Relaxed structures: GaSb/In0.5Al0.375Ga0.125As on In0.625Al0.375As(001)

Each layer is strained to the substrate's lattice, and an alloy is one quasirandom cell.

A superlattice of the two layers (Al7As24Ga27In14Sb24), relaxed in r2SCAN:
96
Lattice="8.3835 0 0 0 8.3835 0 0 0 36.2322" pbc="T T T"
Ga 8.364 4.208 0.841
Ga 8.363 8.363 0.806
Ga 4.211 4.21 0.86
Ga 4.21 8.363 0.851
Sb 2.091 4.213 2.385
Sb 6.293 4.192 2.427
Sb 2.084 8.36 2.369
Sb 6.298 8.382 2.412
Ga 2.092 2.092 3.912
Ga 6.291 2.092 3.967
Ga 2.092 6.29 3.96
Ga 6.292 6.29 3.969
Sb 0.014 2.095 5.504
Sb 4.178 2.094 5.498
Sb 0.003 6.289 5.522
Sb 4.19 6.291 5.515
Ga 0.006 0.005 7.069
Ga 4.188 0.006 7.067
Ga 0.006 4.187 7.068
Ga 4.188 4.188 7.066
Sb 2.097 0.001 8.627
Sb 6.289 0.003 8.62
Sb 2.095 4.192 8.63
Sb 6.291 4.191 8.623
Ga 2.093 2.095 10.183
Ga 6.292 2.095 10.181
Ga 2.094 6.291 10.185
Ga 6.292 6.291 10.183
Sb 0.002 2.088 11.745
Sb 4.192 2.097 11.729
Sb 4.191 6.29 11.736
Sb 0.003 6.298 11.752
Ga 0.006 0.006 13.33
Ga 4.189 0.007 13.287
Ga 0.007 4.188 13.292
Ga 4.189 4.189 13.286
Sb 6.286 4.191 14.833
Sb 2.12 0.014 14.878
Sb 6.267 0.005 14.861
Sb 2.101 4.18 14.851
Ga 6.269 2.111 16.408
Ga 2.119 6.278 16.403
Ga 6.269 6.278 16.398
Ga 2.121 2.109 16.454
Sb 8.365 2.093 17.942
Sb 0 6.291 17.902
Sb 4.218 2.171 18.024
Sb 4.196 6.223 17.982
Ga 4.215 4.217 19.652
In 8.359 4.211 19.701
In 4.217 8.368 19.712
In 8.355 8.364 19.711
As 2.214 4.196 21.076
As 2.094 0.005 21.217
As 6.166 4.287 21.164
As 6.286 8.288 21.308
In 2.142 2.144 22.699
In 6.244 2.138 22.696
In 2.139 6.248 22.697
Al 6.246 6.246 22.668
As 8.271 6.169 24.065
As 0 2.204 24.19
As 4.311 6.283 24.193
As 4.194 2.094 24.32
Al 4.221 4.222 25.573
Ga 8.344 4.224 25.565
Al 4.224 8.347 25.581
In 8.341 8.343 25.567
As 2.094 4.301 26.851
As 6.28 4.193 26.965
As 2.2 8.273 26.958
As 6.171 0 27.075
In 2.132 2.131 28.35
Al 2.125 6.251 28.34
Al 6.258 6.254 28.346
Al 6.258 2.131 28.356
As 8.382 6.283 29.601
As 8.275 2.094 29.723
As 4.194 6.17 29.721
As 4.307 2.204 29.842
Ga 4.227 4.228 31.245
In 8.345 4.23 31.223
In 4.229 8.341 31.221
In 8.339 8.339 31.219
As 2.188 4.196 32.618
As 6.193 4.311 32.746
As 2.091 8.383 32.702
As 6.285 8.264 32.834
In 2.116 2.121 34.207
In 6.268 2.118 34.207
In 2.114 6.266 34.215
Al 6.267 6.267 34.246
As 8.382 2.113 35.747
As 4.282 6.283 35.71
As 8.292 6.263 35.669
As 4.194 2.098 35.789
